Relaxed structures from a DFT study of gaseous NbI5; name: niobium pentaiodide

They can include metastable forms and fragments. An ion may have rearranged or come apart. Learned potentials proposed many of the starting structures.

The cation of NbI5 (5 I and 1 Nb atoms, charge +1, doublet), relaxed in ωB97X-D3(BJ):
6
pbc="F F F"
Nb -0.095 0.208 0.038
I 0.482 2.039 -1.602
I 2.308 -1.057 -0.227
I -2.655 0.19 -0.099
I -0.342 -2.44 -0.483
I 0.302 1.06 2.374

The anion of NbI5 (5 I and 1 Nb atoms, charge -1, doublet), relaxed in ωB97X-D3(BJ):
6
pbc="F F F"
Nb 0.004 0.025 -0.025
I 0.365 1.766 -1.976
I 2.646 -0.609 -0.022
I -2.655 0.577 0.062
I -0.566 -2.507 -0.555
I 0.206 0.749 2.516
